Relaxed crystal structures

AuOF (P21/c), relaxed in r2SCAN+D4:
{"group": "P2_1/c", "cell": {"a": 6.61, "b": 4.91, "c": 6.847, "beta": 129.89}, "sites": [["Au", "4e", 0.8645, 0.242, 0.0131], ["O", "4e", 0.1418, -0.0387, 0.2448], ["F", "4e", 0.6248, 0.5153, 0.7651]]}

AgOF (P21/c), relaxed in r2SCAN+D4:
{"group": "P2_1/c", "cell": {"a": 6.067, "b": 5.158, "c": 6.883, "beta": 132.74}, "sites": [["Ag", "4e", 0.8618, 0.2359, 0.014], ["O", "4e", 0.148, 0.9473, 0.2484], ["F", "4e", 0.6428, 0.5263, 0.7649]]}

AuOF (C2/c), relaxed in r2SCAN+D4:
{"group": "C2/c", "cell": {"a": 10.584, "b": 4.857, "c": 6.823, "beta": 98}, "sites": [["Au", "8f", 0.1831, 0.4919, 0.082], ["O", "8f", 0.3202, 0.2153, 0.1726], ["F", "8f", 0.0621, 0.7568, 0.9561]]}

ScOF (P21/c), relaxed in r2SCAN+D4:
{"group": "P2_1/c", "cell": {"a": 5.15, "b": 5.136, "c": 5.223, "beta": 99.71}, "sites": [["Sc", "4e", 0.3081, 0.0277, 0.2126], ["O", "4e", 0.4553, 0.7539, 0.4877], ["F", "4e", 0.0581, 0.3285, 0.3391]]}

AuOF (R-3), relaxed in r2SCAN+D4:
{"group": "R-3", "cell": {"a": 14.527, "c": 4.369}, "sites": [["Au", "18f", 0.2565, 0.1939, 0.008], ["O", "18f", 0.3083, 0.0884, -0.0329], ["F", "18f", 0.1556, 0.1354, 0.6823]]}

AuOF (P212121), relaxed in r2SCAN+D4:
{"group": "P2_12_12_1", "cell": {"a": 4.325, "b": 5.362, "c": 7.14}, "sites": [["Au", "4a", 0.0104, 0.0178, -0.0011], ["O", "4a", 0.3454, 0.1896, 0.1235], ["F", "4a", 0.665, 0.8076, 0.8814]]}
